Relaxed structures from a DFT study of a free-standing (111) film of 5 cation layers cut from monoclinic (P21/c) ZrO2; with 4 × (O added as a peroxide) on each face per 49 Å² cell

They can include metastable forms, forms that only their symmetry keeps from distorting, and reference structures, such as a clean host or a free molecule. Many lattices were held, and may come from another functional. Learned potentials proposed many of the starting structures, and made any amorphous part.

A film (48 O and 20 Zr atoms), relaxed in r2SCAN+rVV10:
68
Lattice="7.3283 0 0 -3.1496 6.743 0 0 0 29" pbc="T T F"
O 2.632 0.17 7.016
O 3.026 2.71 7.414
O 2.876 5.785 7.364
O -1.375 5.92 7.676
O -0.147 1.371 7.93
O 1.577 5.339 7.876
O -0.985 2.566 8.014
Zr 1.847 1.146 8.59
O 3.703 2.187 8.618
Zr 5.313 0.656 8.66
Zr -0.272 4.565 8.943
Zr 3.166 4.249 8.964
O 1.324 3.215 9.394
O 5.173 4.356 9.5
O 0.134 6.595 9.714
O 3.003 6.057 9.962
O 5.534 1.685 10.47
O 1.132 0.959 10.703
O 3.259 3.508 11.003
O -0.183 4.365 11.109
Zr 5.239 3.42 11.51
Zr 1.38 2.917 11.58
Zr 6.566 0.251 11.75
Zr -0.485 6.505 11.767
O -2.389 5.544 12.183
O 1.512 6.536 12.334
O -0.48 2.193 12.601
O 2.445 1.518 12.81
O 1.771 3.943 13.341
O 4.695 3.28 13.562
O -0.432 5.685 13.791
O 3.461 6.679 13.979
Zr 1.557 5.708 14.328
Zr -2.323 5.245 14.415
Zr 2.815 2.52 14.583
Zr 6.263 2.057 14.671
O 4.36 1.086 15.02
O 0.925 2.08 15.208
O 3.125 4.484 15.437
O -1.28 3.822 15.658
O -1.951 6.246 16.188
O 0.973 5.572 16.398
O 6.309 1.229 16.665
O 2.881 2.221 16.816
Zr 4.405 0.771 17.249
Zr 0.979 1.259 17.231
Zr -0.888 4.847 17.419
Zr 2.581 4.344 17.489
O 0.675 3.399 17.889
O 4.561 4.257 17.996
O 2.51 0.062 18.295
O 2.287 6.08 18.528
O 4.818 1.708 19.037
O 0.36 1.17 19.285
O 2.647 3.41 19.499
O -0.83 4.549 19.604
Zr 4.656 3.516 20.036
Zr 0.763 3.198 20.055
Zr 5.657 0.364 20.338
O 4.122 5.58 20.382
Zr -1.351 6.621 20.409
O 1.479 5.198 20.984
O -1.084 2.424 21.122
O 0.641 6.393 21.07
O 1.872 1.847 21.322
O 4.945 1.979 21.634
O 4.799 5.056 21.585
O 1.015 0.853 21.984

A film (48 O and 20 Zr atoms), relaxed in r2SCAN+rVV10:
68
Lattice="7.3283 0 0 -3.1496 6.743 0 0 0 29" pbc="T T F"
O 2.634 0.168 7.014
O 3.027 2.707 7.414
O 2.875 5.783 7.361
O -1.373 5.917 7.673
O -0.148 1.368 7.929
O 1.577 5.337 7.875
O -0.986 2.563 8.014
Zr 1.846 1.143 8.588
O 3.702 2.185 8.619
Zr 5.312 0.654 8.66
Zr -0.272 4.562 8.94
Zr 3.166 4.248 8.961
O 1.324 3.212 9.391
O 5.173 4.354 9.497
O 0.134 6.59 9.713
O 3.007 6.057 9.959
O 5.529 1.681 10.472
O 1.133 0.955 10.701
O 3.258 3.514 11.002
O -0.184 4.361 11.107
Zr 5.238 3.419 11.509
Zr 1.381 2.912 11.575
Zr 6.566 0.246 11.749
Zr -0.484 6.499 11.767
O -2.386 5.545 12.187
O 1.516 6.52 12.333
O -0.476 2.186 12.597
O 2.46 1.519 12.799
O 1.759 3.932 13.34
O 4.704 3.281 13.56
O -0.434 5.692 13.8
O 3.46 6.677 13.986
Zr 1.558 5.697 14.328
Zr -2.323 5.249 14.43
Zr 2.822 2.511 14.576
Zr 6.267 2.061 14.663
O 4.373 1.085 15.018
O 0.932 2.066 15.203
O 3.126 4.466 15.423
O -1.286 3.823 15.661
O -1.959 6.24 16.219
O 0.971 5.573 16.405
O 6.316 1.264 16.666
O 2.88 2.192 16.819
Zr 4.435 0.761 17.242
Zr 0.977 1.271 17.235
Zr -0.911 4.796 17.449
Zr 2.534 4.316 17.478
O 0.608 3.385 17.858
O 4.559 4.23 18.032
O 2.541 0.027 18.316
O 2.409 6.096 18.452
O 4.822 1.643 19.069
O 0.449 1.155 19.339
O 2.588 3.497 19.404
O -0.841 4.567 19.746
Zr 4.528 3.392 20.029
Zr 0.733 3.181 20.214
Zr 5.802 0.218 20.299
Zr -1.228 6.642 20.314
O 4.25 5.544 20.554
O 1.548 5.226 20.94
O 6.108 2.284 21.089
O 0.742 6.44 21.13
O 2.237 1.776 21.212
O 3.538 2.319 21.488
O -2.988 6.517 21.657
O -0.214 2.837 21.986

A film (48 O and 20 Zr atoms), relaxed in r2SCAN+rVV10:
68
Lattice="7.3283 0 0 -3.1496 6.743 0 0 0 28.8" pbc="T T F"
O 2.371 4.476 6.987
O 3.441 1.459 7.361
O -1.231 5.829 7.398
O -0.311 1.44 7.722
O 1.61 5.47 7.775
O -2.608 6.078 7.852
O -1.084 2.665 7.961
Zr 1.677 0.968 8.505
Zr 5.17 0.876 8.634
O 3.588 2.254 8.596
Zr -0.164 4.517 8.827
Zr 3.317 4.461 8.819
O 1.33 3.169 9.192
O 5.266 4.333 9.502
O 0.106 6.567 9.575
O 2.995 6.173 9.841
O 5.482 1.715 10.459
O 1.149 0.965 10.564
O 3.28 3.587 10.853
O -0.095 4.373 11.028
Zr 1.447 2.944 11.42
Zr 5.275 3.477 11.429
Zr 6.581 0.272 11.671
Zr -0.443 6.503 11.664
O -2.347 5.588 12.099
O 1.546 6.507 12.233
O -0.433 2.197 12.502
O 2.517 1.542 12.65
O 1.798 3.938 13.229
O 4.734 3.316 13.478
O -0.406 5.725 13.706
O 3.485 6.683 13.899
Zr 1.591 5.698 14.233
Zr -2.286 5.266 14.346
Zr 2.851 2.517 14.454
Zr 6.302 2.085 14.568
O 4.409 1.1 14.902
O 0.97 2.058 15.095
O 3.157 4.467 15.323
O -1.234 3.845 15.572
O -1.953 6.241 16.15
O 0.997 5.586 16.299
O 6.347 1.275 16.567
O 2.911 2.195 16.702
Zr 4.462 0.768 17.13
Zr 1.007 1.279 17.138
Zr 2.615 4.306 17.371
Zr -0.885 4.84 17.381
O 0.659 3.409 17.773
O 4.611 4.198 17.947
O 2.565 0.075 18.237
O 2.41 6.068 18.342
O 4.898 1.611 18.96
O 0.459 1.216 19.226
O 2.627 3.45 19.298
O -0.765 4.614 19.608
Zr 0.729 3.265 19.974
Zr 4.578 3.324 19.98
Zr 5.874 0.164 20.168
O 4.306 5.53 20.204
Zr 2.04 0.073 20.296
O 1.649 5.118 20.841
O 3.174 1.706 20.948
O -1.045 2.314 21.025
O 0.877 6.343 21.08
O 1.797 1.954 21.402
O -2.875 6.324 21.439
O 5.523 3.309 21.813

A film (48 O and 20 Zr atoms), relaxed in r2SCAN+rVV10:
68
Lattice="7.3283 0 0 -3.1496 6.743 0 0 0 28.9" pbc="T T F"
O 0.711 4.928 7
O 3.485 1.25 7.333
O 4.289 5.445 7.496
O -1.739 5.989 7.771
O -0.246 1.324 7.855
O 1.718 5.482 7.897
O -1.052 2.538 8.051
O 3.574 2.219 8.441
Zr 5.173 0.802 8.691
Zr 1.723 1.12 8.673
Zr -0.235 4.584 8.773
Zr 3.299 4.375 8.956
O 1.338 3.198 9.24
O 5.239 4.269 9.582
O 0.048 6.606 9.648
O 3.007 6.124 9.917
O 5.41 1.664 10.541
O 1.105 0.992 10.669
O 3.264 3.542 10.955
O -0.114 4.376 11.13
Zr 1.408 2.966 11.531
Zr 5.289 3.447 11.509
Zr 6.539 0.256 11.751
Zr -0.48 6.487 11.751
O -2.381 5.573 12.172
O 1.511 6.484 12.32
O -0.472 2.185 12.581
O 2.47 1.526 12.753
O 1.768 3.929 13.326
O 4.708 3.302 13.563
O -0.439 5.711 13.796
O 3.453 6.674 13.978
Zr 1.557 5.693 14.326
Zr -2.322 5.253 14.427
Zr 2.824 2.503 14.542
Zr 6.269 2.075 14.657
O 4.378 1.086 14.99
O 0.936 2.055 15.184
O 3.127 4.46 15.41
O -1.271 3.833 15.661
O -1.984 6.231 16.233
O 0.963 5.575 16.387
O 6.314 1.262 16.653
O 2.881 2.185 16.787
Zr 4.428 0.757 17.219
Zr 0.975 1.269 17.222
Zr 2.583 4.296 17.457
Zr -0.918 4.83 17.467
O 0.626 3.399 17.86
O 4.578 4.189 18.036
O 2.532 0.065 18.322
O 2.376 6.058 18.429
O 4.867 1.601 19.046
O 0.426 1.205 19.312
O 2.594 3.439 19.384
O -0.797 4.606 19.695
Zr 0.697 3.256 20.06
Zr 4.543 3.312 20.069
Zr 5.842 0.154 20.253
O 4.273 5.518 20.291
Zr 2.006 0.061 20.382
O 1.617 5.108 20.927
O 3.141 1.694 21.033
O 6.251 2.304 21.112
O 0.844 6.333 21.164
O 1.764 1.944 21.488
O -2.908 6.313 21.526
O 5.49 3.297 21.9

A film (48 O and 20 Zr atoms), relaxed in r2SCAN+rVV10:
68
Lattice="7.3283 0 0 -3.1496 6.743 0 0 0 29" pbc="T T F"
O 0.708 4.923 7.009
O 3.478 1.249 7.342
O 4.286 5.441 7.504
O -1.744 5.989 7.783
O -0.251 1.323 7.867
O 1.712 5.481 7.907
O -1.057 2.537 8.06
O 3.568 2.22 8.447
Zr 5.166 0.803 8.699
Zr 1.717 1.121 8.685
Zr -0.24 4.585 8.782
Zr 3.294 4.374 8.966
O 1.333 3.198 9.252
O 5.234 4.268 9.593
O 0.043 6.606 9.659
O 3.003 6.125 9.923
O 5.402 1.664 10.55
O 1.101 0.993 10.681
O 3.259 3.546 10.966
O -0.119 4.376 11.142
Zr 1.404 2.967 11.544
Zr 5.284 3.447 11.519
Zr 6.532 0.255 11.757
Zr -0.484 6.489 11.764
O -2.387 5.574 12.183
O 1.507 6.481 12.332
O -0.477 2.183 12.59
O 2.468 1.527 12.767
O 1.762 3.927 13.34
O 4.702 3.299 13.574
O -0.444 5.71 13.807
O 3.444 6.675 13.989
Zr 1.552 5.69 14.338
Zr -2.33 5.256 14.438
Zr 2.819 2.504 14.563
Zr 6.264 2.068 14.662
O 4.372 1.084 15.011
O 0.932 2.05 15.193
O 3.115 4.46 15.426
O -1.273 3.832 15.66
O -1.98 6.232 16.234
O 0.966 5.576 16.411
O 6.309 1.278 16.669
O 2.875 2.185 16.817
Zr 4.433 0.762 17.244
Zr 0.973 1.27 17.236
Zr 2.532 4.312 17.48
Zr -0.914 4.792 17.456
O 0.609 3.383 17.859
O 4.559 4.213 18.034
O 2.538 0.023 18.319
O 2.416 6.095 18.449
O 4.813 1.634 19.077
O 0.447 1.153 19.341
O 2.584 3.493 19.408
O -0.843 4.562 19.748
Zr 4.524 3.386 20.034
Zr 0.73 3.176 20.218
Zr 5.801 0.213 20.3
Zr -1.228 6.638 20.315
O 4.25 5.539 20.554
O 1.546 5.222 20.941
O 6.106 2.278 21.092
O 0.74 6.437 21.133
O 2.234 1.77 21.215
O 3.531 2.32 21.497
O -2.989 6.511 21.658
O -0.218 2.833 21.991
